Relaxed structures from a DFT study of the 180° domain wall on (10-10) in wurtzite Al0.583Ga0.417N

They can include metastable forms and reference structures, such as a clean host or a free molecule. Learned potentials proposed many of the starting structures, and made any amorphous part.

The alloy with the wall at one place (Al63Ga45N108), relaxed in r2SCAN+rVV10:
216
Lattice="10.1319 0 0 0 9.3969 0 -0.0305 1.5668 24.4897" pbc="T T T"
N 2.802 2.27 0.912
N 7.842 2.302 0.94
N 2.773 8.483 0.924
N 7.813 8.516 0.906
Al 4.714 2.276 0.956
Al 9.756 2.285 0.961
N 2.795 5.428 0.978
Al 4.707 5.39 0.973
N 7.88 5.365 0.969
Al 9.795 5.393 0.964
Al 4.694 8.516 0.954
Ga 9.793 8.505 0.967
N 0.23 0.735 1.805
Ga 2.167 0.692 1.8
N 5.27 0.695 1.786
Ga 7.21 0.7 1.806
N 0.212 3.829 1.842
Ga 2.155 3.828 1.818
N 5.33 3.832 1.829
Al 7.229 3.834 1.818
Al 2.175 6.965 1.833
N 5.271 6.958 1.836
Ga 7.219 6.951 1.832
N 0.279 6.918 1.876
Ga 4.688 0.684 3.642
N 2.833 3.832 3.637
Al 9.739 3.848 3.636
Al 4.719 3.852 3.63
N 7.844 3.874 3.612
Al 4.7 6.95 3.643
N 2.8 6.997 3.628
N 2.745 0.659 3.657
N 7.813 0.658 3.66
Ga 9.755 0.688 3.652
Al 9.763 6.949 3.659
N 7.867 6.957 3.679
N 0.214 2.31 4.528
N 5.283 2.301 4.522
Ga 7.227 2.28 4.542
Ga 2.164 5.401 4.545
N 5.325 5.4 4.541
Al 7.239 5.4 4.549
Al 2.154 8.514 4.54
N 5.352 8.481 4.519
Ga 2.16 2.268 4.551
N 0.202 5.387 4.554
N 0.258 8.485 4.563
Al 7.242 8.504 4.553
Al 4.726 5.391 6.347
Ga 4.694 8.505 6.345
N 7.865 8.485 6.34
N 2.746 8.559 6.324
N 2.726 2.264 6.411
Ga 4.681 2.289 6.364
N 7.832 2.31 6.38
Ga 9.774 2.278 6.379
N 2.828 5.362 6.37
N 7.844 5.389 6.351
Al 9.749 5.39 6.353
Al 9.765 8.516 6.35
N 5.313 0.695 7.247
Al 7.238 6.946 7.249
N 0.214 6.951 7.222
N 0.247 0.651 7.276
Al 2.146 0.685 7.257
Ga 7.249 0.69 7.26
Al 2.168 3.843 7.269
N 0.268 3.886 7.295
N 5.343 3.872 7.28
Al 7.236 3.851 7.272
N 5.334 6.92 7.273
Ga 2.165 6.958 7.256
N 2.738 0.652 9.044
N 2.833 3.835 9.028
N 7.81 6.92 9.048
Ga 4.686 0.7 9.071
N 7.886 0.732 9.093
Al 9.778 0.689 9.072
Al 4.729 3.843 9.065
N 7.846 3.834 9.065
Al 9.75 3.838 9.07
Al 4.716 6.941 9.061
N 2.813 6.997 9.084
Ga 9.756 6.956 9.073
N 0.215 2.271 9.931
N 5.302 8.489 9.948
Ga 2.165 2.267 9.951
N 5.337 2.299 9.968
Al 7.239 2.277 9.963
N 0.226 5.358 10.006
Ga 2.178 5.395 9.976
N 5.321 5.396 9.975
Al 7.229 5.38 9.97
Al 2.158 8.521 9.972
Ga 7.24 8.528 9.977
N 0.257 8.553 10
N 7.866 5.355 11.75
N 2.837 2.263 11.768
Al 4.74 2.274 11.76
N 7.791 2.269 11.771
Ga 9.739 2.266 11.78
N 2.821 5.425 11.808
Al 4.718 5.388 11.77
Al 9.763 5.4 11.794
N 2.738 8.492 11.766
Ga 4.691 8.519 11.782
Al 9.783 8.514 11.795
N 7.886 8.555 11.81
N 5.342 3.832 12.633
N 5.352 10.125 12.648
Ga 2.162 3.83 12.684
Al 7.239 3.828 12.676
N 0.214 3.862 12.711
N 5.297 6.921 12.694
Ga 7.24 6.946 12.677
N 0.252 6.952 12.694
Al 2.156 6.954 12.678
N 0.21 10.065 12.707
Ga 2.152 10.097 12.677
Al 7.246 10.106 12.676
N 2.785 3.788 14.523
Ga 4.719 3.826 14.482
N 7.853 3.827 14.481
Al 9.751 3.834 14.51
Al 4.701 6.949 14.481
N 7.904 6.914 14.504
N 2.811 6.957 14.454
Al 9.782 6.955 14.508
N 2.775 10.136 14.516
Ga 4.71 10.108 14.488
N 7.872 10.142 14.469
Al 9.761 10.093 14.508
N 0.243 2.266 15.331
N 5.345 5.428 15.332
N 5.29 8.491 15.328
Ga 7.272 8.524 15.336
Al 2.158 2.265 15.388
N 5.357 2.268 15.398
Al 7.261 2.276 15.369
N 0.198 5.39 15.387
Ga 2.188 5.389 15.381
Al 7.259 5.383 15.361
N 0.193 8.529 15.386
Ga 2.194 8.528 15.377
N 7.361 5.359 17.239
Ga 0.312 2.268 17.281
N 2.299 2.269 17.264
Al 5.404 2.269 17.273
N 7.33 2.297 17.262
Al 0.327 5.394 17.268
N 2.245 5.386 17.328
Ga 5.378 5.383 17.27
Al 0.338 8.522 17.269
N 2.251 8.526 17.324
Ga 5.354 8.533 17.265
N 7.326 8.527 17.266
Al 2.879 3.819 18.142
Al 7.928 3.832 18.141
N 9.813 3.868 18.137
Ga 7.955 6.947 18.137
N 4.727 6.954 18.149
N 9.894 6.96 18.115
Al 2.855 10.106 18.145
N 4.743 10.139 18.124
Ga 7.95 10.102 18.143
N 4.769 3.788 18.166
Al 2.845 6.956 18.161
N 9.891 10.055 18.176
N 7.296 3.866 19.93
Ga 0.358 3.837 19.964
N 2.308 3.822 19.953
Al 5.391 3.824 19.962
Ga 0.348 6.963 19.975
N 2.298 6.957 19.977
Ga 5.403 6.957 19.972
N 7.359 6.961 19.999
Al 0.359 10.085 19.97
N 2.262 10.105 19.958
Ga 5.388 10.105 19.967
N 7.328 10.06 19.981
N 9.876 2.233 20.84
N 4.759 5.357 20.845
Al 7.936 5.385 20.85
Al 2.848 8.538 20.848
Al 2.88 2.262 20.857
N 4.782 2.302 20.895
Ga 7.93 2.276 20.862
Al 2.871 5.386 20.851
N 9.829 5.393 20.911
N 4.731 8.529 20.866
Al 7.957 8.527 20.855
N 9.853 8.562 20.882
N 2.232 5.349 22.639
N 7.347 5.354 22.64
N 2.227 8.573 22.636
N 7.345 8.561 22.638
Ga 0.351 2.269 22.692
N 2.296 2.264 22.665
Al 5.396 2.267 22.696
N 7.292 2.269 22.714
Al 0.338 5.392 22.696
Ga 5.407 5.379 22.681
Al 0.339 8.526 22.677
Ga 5.404 8.54 22.689
Al 2.872 3.824 23.526
Al 7.92 3.825 23.547
Ga 2.823 6.965 23.525
Ga 7.931 6.959 23.524
Al 2.858 10.095 23.532
Al 7.921 10.1 23.527
N 9.833 10.06 23.52
N 4.785 3.799 23.569
N 9.84 3.861 23.57
N 4.813 6.957 23.591
N 9.935 6.965 23.569
N 4.773 10.128 23.565
